Relaxed structures from a DFT study of one Re atom on free-standing monolayer 1T-SnS2 with two S vacancies, one in each face and as close as they can be

They can include metastable forms and reference structures, such as a clean host or a free molecule. Learned potentials proposed many of the starting structures, and made any amorphous part.

A slab (ReS30Sn16, net moment 3 μB), relaxed in r2SCAN+rVV10:
47
Lattice="14.6204 0 0 -7.3102 12.6617 0 0 0 17" pbc="T T F"
S 0.912 2.73 6.793
S 4.604 8.849 6.765
S 0.905 8.964 6.795
S -4.491 12.088 6.792
S 2.655 12.226 6.765
S -0.935 5.782 6.887
S 2.774 5.781 6.875
S -2.772 8.961 6.886
S -0.917 12.175 6.875
S 8.211 2.65 7.003
S 11.841 2.612 6.953
S 6.4 5.787 7.002
S 10.039 5.796 6.96
S 8.18 8.95 6.953
S 4.47 2.581 7.117
Sn 4.359 10.958 7.938
Sn -0.789 1.685 8.202
Sn -6.247 11.136 8.202
Sn 0.938 4.752 8.339
Sn -0.925 7.908 8.302
Sn 2.69 7.869 8.28
Sn -2.727 11.1 8.337
Sn 0.849 11.058 8.281
Sn -2.729 4.764 8.404
Sn -4.55 7.917 8.403
Sn 6.381 1.584 8.464
Sn 10.044 1.604 8.464
Sn 4.562 4.735 8.464
Sn 8.227 4.75 8.469
Sn 6.41 7.898 8.463
Sn 2.667 1.541 8.705
Re 6.133 11.982 9.442
S 2.741 10.024 9.642
S 8.253 0.468 9.841
S -0.866 3.661 9.802
S 0.896 6.878 9.776
S 4.532 6.914 9.84
S -0.907 10 9.775
S -4.572 10.082 9.801
S 6.412 3.703 9.936
S 10.085 3.724 9.908
S -2.728 6.867 9.85
S 8.266 6.873 9.907
S 4.754 0.402 9.961
S 2.726 3.918 9.962
S 11.841 0.622 10.235
S 6.458 9.944 10.235

A slab (ReS30Sn16, net moment 3 μB), relaxed in r2SCAN+rVV10:
47
Lattice="14.6204 0 0 -7.3102 12.6617 0 0 0 17" pbc="T T F"
S 0.908 2.678 6.771
S 4.589 8.828 6.766
S 0.884 8.953 6.805
S -4.539 12.112 6.772
S 2.628 12.226 6.766
S 4.636 2.679 6.877
S -0.95 5.774 6.874
S 2.751 5.781 6.856
S -2.787 8.955 6.874
S -0.93 12.157 6.856
S 8.267 2.648 7.017
S 11.86 2.605 6.978
S 6.424 5.84 7.018
S 10.034 5.796 6.963
S 8.185 8.974 6.979
Sn 4.401 10.984 7.888
Sn 2.822 1.631 8.23
Sn -0.826 1.669 8.264
Sn 0.917 4.77 8.316
Sn -0.932 7.905 8.301
Sn 2.698 7.885 8.285
Sn -6.279 11.117 8.268
Sn -2.722 11.074 8.317
Sn 0.866 11.058 8.285
Sn 6.414 1.584 8.402
Sn 4.577 4.766 8.403
Sn 11.871 4.75 8.409
Sn 10.047 7.91 8.41
Sn 10.057 1.56 8.542
Sn 8.23 4.754 8.485
Sn 6.378 7.934 8.544
Re 6.12 11.977 9.434
S 2.766 10.04 9.63
S 4.569 0.496 9.801
S -0.85 3.697 9.804
S 2.711 3.711 9.801
S -2.725 6.87 9.84
S 0.901 6.869 9.774
S -0.912 10.011 9.775
S -4.534 10.08 9.806
S 8.149 0.456 9.861
S 6.37 3.68 9.892
S 10.075 3.735 9.936
S 4.466 6.832 9.862
S 8.271 6.86 9.937
S 11.822 0.654 10.234
S 6.477 9.917 10.235

A slab (ReS30Sn16, net moment 3 μB), relaxed in r2SCAN+rVV10:
47
Lattice="14.6204 0 0 -7.3102 12.6617 0 0 0 17" pbc="T T F"
S 0.807 2.753 5.923
S 2.804 5.795 6.139
S 4.675 8.881 6.149
S 4.777 2.604 6.226
S 11.752 2.702 6.218
S -0.966 5.903 6.228
S 2.666 12.178 6.198
S 6.489 5.766 6.32
S 0.888 8.983 6.286
S 10.031 5.893 6.411
S 8.272 2.599 6.456
S -1.003 12.058 6.517
S 8.263 9.13 6.65
S -2.814 9.197 6.615
Sn 2.773 1.381 7.398
Sn -0.908 1.724 7.352
Sn 4.496 11.013 7.351
Sn 0.94 4.723 7.531
Sn 2.762 7.859 7.635
Sn 4.601 4.677 7.675
Sn 6.5 7.867 7.74
Sn -2.75 4.79 7.751
Sn -0.878 7.877 7.815
Sn 0.976 11.072 7.785
Sn 6.417 1.549 7.898
Sn 10.076 1.602 7.927
Sn 8.252 4.736 7.882
Sn 9.993 7.97 7.97
Sn -2.494 10.981 8.375
S 2.71 3.517 8.933
S -0.843 3.636 9.019
Re 6.224 12.227 9.002
S 1.016 6.741 9.125
S 4.585 6.848 9.115
S 2.908 9.99 9.051
S 8.218 0.432 9.341
S 6.367 3.69 9.29
S 10.099 3.793 9.337
S -2.671 6.805 9.284
S 4.611 0.516 9.409
S 8.18 6.834 9.388
S -0.594 9.875 9.459
S 0.899 0.359 9.718
S 11.754 0.61 9.676
S 6.42 10.058 9.705
S -4.221 9.8 9.769
Sn -6.17 10.879 11.077

A slab (ReS30Sn16, net moment 3 μB), relaxed in r2SCAN+rVV10:
47
Lattice="14.6204 0 0 -7.3102 12.6617 0 0 0 17" pbc="T T F"
S 0.905 2.74 6.515
S 4.686 2.695 6.528
S 2.684 12.162 6.549
S 4.543 8.845 6.64
S 11.936 2.548 6.682
S 8.244 2.647 6.677
S -0.978 5.834 6.671
S 2.743 5.793 6.66
S 6.421 5.825 6.726
S 0.834 8.936 6.655
S -1.039 12.092 6.709
S 10.026 5.869 6.758
S -2.889 9.048 6.836
S 8.041 9.279 7.032
S -5.12 12.097 7.146
Sn 2.808 1.754 7.797
Sn 4.629 11.157 7.882
Re 7.478 11.371 7.896
Sn 13.702 1.379 8.135
Sn 6.411 1.562 8.108
Sn 10.046 1.562 8.141
Sn 0.879 4.726 8.058
Sn 11.877 4.7 8.146
Sn 4.58 4.771 8.126
Sn 2.726 7.914 8.096
Sn 0.936 11.063 8.076
Sn 8.234 4.747 8.179
Sn -0.942 7.9 8.189
Sn 6.34 7.883 8.262
Sn 9.984 7.96 8.358
Sn -2.734 11.049 8.382
S -0.855 3.548 9.541
S 2.722 3.588 9.508
S 2.868 10.068 9.453
S 8.174 0.497 9.564
S 11.71 0.506 9.627
S 4.488 0.587 9.556
S 6.36 3.66 9.589
S 10.045 3.675 9.609
S 0.922 6.808 9.576
S -2.714 6.784 9.657
S 4.505 6.808 9.658
S 8.217 6.795 9.739
S -0.789 10.007 9.653
S 6.468 10.174 9.709
S -4.248 9.878 10.042
Sn -6.174 11.599 10.485

A slab (ReS30Sn16, net moment 3 μB), relaxed in r2SCAN+rVV10:
47
Lattice="14.6204 0 0 -7.3102 12.6617 0 0 0 17" pbc="T T F"
S 0.951 2.522 6.846
S -4.688 11.729 6.849
S 6.59 11.731 6.848
S -2.769 8.836 7.047
S 4.673 8.836 7.048
S 0.952 8.893 6.963
S -0.848 12.114 7.042
S 2.75 12.114 7.042
S 8.262 2.619 7.113
S -0.927 5.674 7.064
S 2.83 5.674 7.064
S 4.581 2.549 7.211
S 11.942 2.549 7.211
S 6.439 5.806 7.168
S 10.084 5.805 7.167
Re 0.951 0.348 7.579
Sn 0.951 4.617 8.472
Sn -0.844 7.849 8.459
Sn 2.747 7.849 8.459
Sn -2.754 11.026 8.459
Sn 0.951 11.01 8.458
Sn 4.657 11.027 8.459
Sn 6.479 1.507 8.586
Sn 10.045 1.507 8.586
Sn 4.617 4.684 8.601
Sn 8.262 4.696 8.605
Sn 11.906 4.684 8.601
Sn -4.361 7.815 8.764
Sn 6.264 7.815 8.766
Sn 2.955 1.578 8.901
Sn 13.569 1.577 8.902
S 0.951 6.756 9.919
S -0.87 9.956 9.901
S 2.773 9.957 9.901
S 8.262 0.424 10.032
S 8.261 6.881 10.036
S 6.429 3.649 10.07
S 10.094 3.649 10.07
S -0.853 3.705 10.133
S 2.756 3.705 10.133
S -2.598 6.75 10.106
S 4.501 6.75 10.107
S -4.487 9.938 10.086
S 6.39 9.938 10.086
Sn -6.359 11.729 10.147
S 4.713 0.394 10.153
S 11.81 0.394 10.154

A slab (ReS30Sn16, net moment 3 μB), relaxed in r2SCAN+rVV10:
47
Lattice="14.6204 0 0 -7.3102 12.6617 0 0 0 17" pbc="T T F"
Sn 13.472 1.069 6.514
S 11.547 2.791 6.954
S 0.828 2.497 7.291
S 8.086 2.663 7.345
S -0.919 5.875 7.259
S 2.794 5.862 7.342
S 10.012 5.884 7.342
S 6.376 5.861 7.424
S -2.747 8.994 7.39
S 0.939 9.01 7.411
S 2.812 12.082 7.445
S -4.412 12.162 7.372
S -0.877 12.172 7.435
S 4.43 2.602 7.546
S 4.577 9.083 7.494
S 8.153 9.12 7.458
Sn 10.031 1.621 8.614
Sn -2.685 4.709 8.64
Sn 0.958 4.787 8.735
Sn 8.24 4.77 8.81
Sn -0.936 7.923 8.82
Sn 6.362 1.606 8.923
Sn 4.572 4.755 8.904
Sn 2.719 7.899 8.875
Sn 6.419 7.943 8.943
Sn -4.579 7.968 8.853
Sn -2.749 11.106 8.859
Sn 0.886 11.107 8.892
Sn -6.404 11.289 8.863
Re -0.181 1.297 9.105
Sn 2.669 1.512 9.116
Sn 4.491 10.915 9.205
S 12.418 0.572 9.857
S -0.744 3.39 9.967
S 10.188 3.619 10.161
S -2.728 6.799 10.241
S 8.337 0.578 10.29
S 6.464 3.732 10.344
S 0.877 6.844 10.273
S 8.277 6.834 10.329
S 4.555 6.877 10.34
S -0.946 10.022 10.323
S -4.638 10.12 10.317
S 2.754 3.824 10.359
S 4.613 0.507 10.45
S 6.396 9.93 10.486
S 2.611 9.975 10.472

A slab (ReS30Sn16, net moment 1 μB), relaxed in r2SCAN+rVV10:
47
Lattice="14.6204 0 0 -7.3102 12.6617 0 0 0 17" pbc="T T F"
S -4.524 11.988 5.923
S -0.892 12.197 6.14
S 2.717 12.274 6.15
S 4.641 2.838 6.226
S 8.214 8.83 6.218
S -2.683 8.878 6.228
S 4.568 8.886 6.198
S 8.237 2.74 6.321
S 0.911 8.943 6.286
S 10.117 5.745 6.41
S 2.628 5.768 6.516
S 6.385 5.868 6.454
S -0.755 5.63 6.614
S 12.036 2.595 6.651
Sn 2.583 1.712 7.399
Sn -6.273 11.017 7.352
Sn 4.472 11.052 7.353
Sn -2.751 11.118 7.532
Sn 0.875 11.127 7.635
Sn 6.349 1.65 7.675
Sn 10.062 1.699 7.743
Sn -4.54 7.889 7.75
Sn -0.93 7.966 7.815
Sn 2.764 7.974 7.784
Sn 4.547 4.787 7.897
Sn 8.225 4.782 7.881
Sn 6.423 7.929 7.926
Sn 11.896 4.673 7.971
Sn 0.95 5.014 8.374
S 4.4 0.592 8.935
S -4.585 10.117 9.019
Re 6.388 11.943 9.002
S 8.221 0.55 9.116
S -0.966 10.175 9.125
S 2.793 10.188 9.052
S 6.377 3.673 9.29
S 4.481 6.904 9.34
S 8.332 6.852 9.336
S -2.755 6.95 9.284
S 2.749 3.738 9.408
S 10.005 3.672 9.389
S 0.943 7.213 9.458
S 11.918 0.534 9.707
S 0.757 0.605 9.716
S 6.403 9.879 9.675
S -0.936 4.112 9.771
Sn -0.975 1.885 11.077

A slab (ReS30Sn16, net moment 3 μB), relaxed in r2SCAN+rVV10:
47
Lattice="14.6204 0 0 -7.3102 12.6617 0 0 0 17" pbc="T T F"
S 13.967 0.399 5.969
S -4.016 11.918 6.464
S 8.406 8.557 6.798
S 4.641 2.782 7.113
S -2.508 8.757 7.135
S 4.557 8.977 7.059
S -0.708 12.194 7.142
S 6.408 5.871 7.294
S 0.981 8.99 7.328
S 10.215 5.641 7.403
S 2.629 5.83 7.439
S 2.652 12.433 7.374
S 8.314 2.714 7.474
Sn -5.902 10.828 7.559
S -0.789 5.585 7.654
S 11.976 2.581 7.935
Re 6.794 12.458 7.963
Sn 2.631 1.464 8.142
Sn 4.577 11.143 8.326
Sn -2.578 11.062 8.36
Sn -4.448 7.847 8.582
Sn 6.475 8.113 8.604
Sn 6.325 1.649 8.668
Sn 4.549 4.811 8.73
Sn 2.849 8.022 8.731
Sn 8.175 4.851 8.847
Sn -0.828 7.941 8.82
Sn 0.968 11.172 8.761
Sn 9.938 1.693 9.219
Sn 11.861 4.755 9.17
Sn 0.963 4.972 9.303
S -4.6 10.16 9.624
S 4.357 0.494 9.811
S 6.65 10.394 9.776
Sn 13.352 1.501 9.853
S 4.673 7.022 10.147
S 8.261 7.077 10.116
S -0.937 10.118 10.122
S 2.962 10.207 10.072
S 2.748 3.614 10.164
S 6.282 3.737 10.222
S 7.952 0.553 10.316
S -2.726 7.014 10.319
S 9.847 3.924 10.53
S 1.008 7.136 10.452
S -0.873 3.836 10.762
S 11.352 0.789 11.031

A slab (ReS30Sn16, net moment 3 μB), relaxed in r2SCAN+rVV10:
47
Lattice="14.6204 0 0 -7.3102 12.6617 0 0 0 17" pbc="T T F"
S 6.424 12.271 6.635
S -4.408 12.13 6.796
S 4.614 8.817 7.229
S -0.849 12.256 7.21
S 2.663 12.295 7.15
S 8.258 2.737 7.296
S 4.575 2.764 7.341
S 11.938 2.78 7.276
S 10.093 5.882 7.333
S -2.726 8.952 7.275
S 0.948 9.007 7.267
S 2.73 5.819 7.405
S -0.853 5.852 7.382
S 6.425 5.861 7.365
S 8.252 9.035 7.448
Re 0.97 0.268 7.565
Sn 4.622 11.161 8.497
Sn -2.707 11.161 8.605
Sn 10.091 1.647 8.71
Sn 6.451 1.657 8.74
Sn 0.96 11.175 8.662
Sn -0.902 1.747 8.758
Sn 2.811 1.741 8.849
Sn -2.726 4.833 8.786
Sn 4.625 4.828 8.836
Sn 8.261 4.805 8.831
Sn -4.533 7.935 8.824
Sn 6.413 7.936 8.842
Sn -0.892 8.032 8.76
Sn 2.797 8.028 8.757
Sn 0.948 5.01 9.045
Sn 8.232 10.931 9.149
S 11.968 0.649 10.129
S -0.88 10.16 10.144
S 2.804 10.164 10.106
S 4.585 0.587 10.169
S 8.268 0.594 10.181
S 10.12 3.72 10.244
S -0.865 3.726 10.296
S 2.776 3.744 10.349
S 6.41 3.714 10.28
S -2.68 6.922 10.267
S 4.564 6.915 10.292
S 8.266 6.908 10.314
S 0.95 7.094 10.347
S -4.421 10.066 10.311
S 6.361 10.007 10.365

A slab (ReS30Sn16, net moment 3 μB), relaxed in r2SCAN+rVV10:
47
Lattice="14.6204 0 0 -7.3102 12.6617 0 0 0 17" pbc="T T F"
S 0.931 2.53 6.787
S 10.017 5.498 6.934
S -2.536 9.046 6.872
S -4.622 11.826 6.897
S -0.906 5.689 6.966
S 1.037 8.904 7.036
S 6.568 11.745 6.982
S 2.845 5.698 7.105
S -0.857 12.116 7.144
S 4.569 2.528 7.241
S 8.242 2.543 7.163
S 11.969 2.462 7.232
S 6.41 5.788 7.208
S 4.778 8.828 7.233
S 2.83 12.062 7.173
Re 0.962 0.401 7.521
Sn 9.882 8.018 8.106
Sn 0.917 4.654 8.443
Sn -0.929 7.855 8.389
Sn 11.832 4.744 8.456
Sn -2.7 10.971 8.535
Sn 10.059 1.512 8.637
Sn 4.617 4.664 8.639
Sn 8.281 4.696 8.596
Sn 2.749 7.83 8.559
Sn 0.97 10.986 8.564
Sn 4.672 10.979 8.645
Sn 6.49 1.501 8.655
Sn 2.948 1.587 8.911
Sn 13.598 1.606 8.939
Sn 6.327 7.72 8.93
S -2.893 6.92 9.721
S 0.856 6.757 9.905
S -0.85 9.909 9.961
S 2.787 9.925 10.04
S 8.298 0.414 10.107
S 6.435 3.614 10.092
S 10.116 3.64 10.053
S 2.707 3.691 10.139
S -0.9 3.773 10.078
S 8.222 6.725 10.113
S -4.42 9.971 10.057
S 4.684 0.384 10.163
S 11.878 0.394 10.213
S 4.451 6.712 10.186
S 6.439 9.905 10.176
Sn -6.254 11.688 10.18

A slab (ReS30Sn16, net moment 3 μB), relaxed in r2SCAN+rVV10:
47
Lattice="14.6204 0 0 -7.3102 12.6617 0 0 0 17" pbc="T T F"
S 4.682 2.7 6.527
S 4.57 8.894 6.549
S -4.481 12.063 6.514
S 2.628 12.163 6.639
S 8.261 2.637 6.726
S 2.647 5.705 6.709
S 6.42 5.805 6.675
S -2.741 8.886 6.671
S 0.852 8.905 6.655
S 8.182 9.052 6.682
S -0.916 12.13 6.659
S -0.912 5.624 6.837
S 10.102 5.737 6.758
S 12.063 2.314 7.033
S 0.612 2.168 7.144
Sn 2.929 1.543 7.797
Re 13.594 0.78 7.895
Sn 4.672 11.081 7.882
Sn 6.427 1.57 8.124
Sn 4.564 4.761 8.107
Sn 2.745 7.93 8.076
Sn 6.382 7.908 8.139
Sn 10.015 7.925 8.146
Sn -2.772 11.049 8.057
Sn 0.912 11.054 8.096
Sn 8.052 11.164 8.136
Sn 8.233 4.747 8.178
Sn -0.934 7.885 8.189
Sn 10.002 1.538 8.263
Sn 11.891 4.655 8.359
Sn 0.897 4.76 8.383
S 4.474 0.552 9.507
S -4.658 10.136 9.541
S 2.848 10.1 9.453
S 2.758 3.581 9.555
S 6.355 3.667 9.587
S 4.524 6.82 9.563
S 8.211 6.851 9.608
S 6.299 9.876 9.626
S -0.947 10.045 9.575
S 8.154 0.486 9.657
S 12.05 0.505 9.708
S 9.998 3.708 9.74
S -2.786 6.908 9.657
S 0.967 6.965 9.654
S -0.874 4.033 10.044
Sn -0.346 1.505 10.486

A slab (ReS30Sn16, net moment 3 μB), relaxed in r2SCAN+rVV10:
47
Lattice="14.6204 0 0 -7.3102 12.6617 0 0 0 17" pbc="T T F"
S 0.853 2.718 6.766
S -4.532 12.041 6.764
S 4.583 8.744 7.039
S 2.552 12.261 7.038
S -0.958 5.79 7.092
S 10.036 5.796 7.147
S -2.776 8.939 7.092
S 0.896 8.96 7.064
S 11.881 2.582 7.197
S 8.214 2.662 7.223
S 2.777 5.748 7.16
S 6.411 5.785 7.224
S 8.174 9.001 7.198
S -0.945 12.196 7.16
S 4.567 2.639 7.359
Re 1.177 0.68 7.558
Sn 4.638 11.121 8.293
Sn 0.898 4.767 8.537
Sn -0.918 7.913 8.531
Sn 2.746 7.928 8.537
Sn -2.736 11.059 8.535
Sn 0.927 11.079 8.537
Sn 11.858 4.746 8.595
Sn 10.038 7.899 8.595
Sn 6.459 1.605 8.72
Sn 10.035 1.564 8.66
Sn 4.618 4.794 8.72
Sn 8.233 4.755 8.696
Sn 6.37 7.911 8.662
Sn 13.556 1.527 8.796
Sn 8.099 10.977 8.798
Sn 2.95 1.705 9.063
S 2.838 10.081 9.883
S -0.872 3.713 10.046
S -2.73 6.866 10.039
S 0.908 6.876 9.999
S -0.904 10.014 9.998
S -4.532 10.051 10.046
S 8.226 0.489 10.125
S 10.08 3.702 10.111
S 4.534 6.881 10.126
S 8.245 6.88 10.112
S 4.653 0.437 10.236
S 11.8 0.575 10.205
S 6.405 3.699 10.205
S 2.703 3.813 10.236
S 6.397 9.932 10.207
